Computed properties of SnAt2 (R-3m)

This crystal was modelled from PbAt2 (R-3m; itself a constructed crystal) by replacing Pb by Sn.

The geometry is from r2SCAN+rVV10 (our DFT code, 620 eV cutoff) under symmetry constraints. Single-point runs followed with the hybrid HSE06 (PySCF) and r2SCAN+rVV10+SOC (our DFT code). Values from rVV10 (our DFT code) follow a separate relaxation.

Computing times, on virtual CPUs of a shared AMD EPYC server
Method | k-points | One run
r2SCAN+rVV10 (our DFT code) | 6×6×6 | 59 s on 2 CPUs
r2SCAN+rVV10 (VASP) | 6×6×6 | not given
rVV10 (our DFT code) | 6×6×6 | 69 s on 1 CPU
r2SCAN+rVV10+SOC (our DFT code) | 6×6×6 | 73 s on 4 CPUs
TASK (VASP) | 6×6×6 | not given
DD-r2SCANH (VASP) | 3×3×3 | not given
HSE06 (PySCF) | 3×3×3 | not given
One run is the wall time to compute the 6-atom cell from scratch, at fixed geometry with those k-points, plus any analysis of its bands, orbitals and charges, which differs between methods. One run of DD-r2SCANH (VASP) leaves out the run for its permittivity.

Spin-orbit coupling splits the 6p bands of At by 2 eV or more, so the gaps, masses and densities of states of a method without it are rough.

The crystal is trigonal, R-3m (No. 166, hexagonal axes), with a = 4.536 Å, c = 43.381 Å. Its sites are Sn 6c (0, 0, 0.0830); At 6c (0, 0, 0.2055), 6c (0, 0, 0.3714). Sn has 6 At at 3.26 Å.

Property | Method and value
Band gap (eV) | r2SCAN+rVV10 gives 1.25, HSE06 gives 1.54, rVV10 gives 0.89, r2SCAN+rVV10+SOC gives 0.69
Formation energy (eV/atom) | r2SCAN+rVV10 gives −0.634, rVV10 gives −0.594
Volume per atom (Å³) | r2SCAN+rVV10 gives 42.94, rVV10 gives 43.82
Bulk modulus (GPa) | rVV10 gives 18
Harmonic-mean electron mass (m_e) | r2SCAN+rVV10 gives 0.202, rVV10 gives 0.173, r2SCAN+rVV10+SOC gives 0.134
Harmonic-mean hole mass (m_e) | r2SCAN+rVV10 gives 0.47, rVV10 gives 0.33, r2SCAN+rVV10+SOC gives 0.20
Shear modulus (GPa) | rVV10 gives 8
Highest TO phonon at Γ (cm⁻¹) | rVV10 gives 129

In r2SCAN+rVV10 the gap is direct; the valence edge is mainly At p and Sn s; the conduction edge is mainly Sn p. TASK in the program VASP disagrees on the band gap, giving 2.04 eV.

At 0 K, rVV10 finds no imaginary vibration at the zone centre.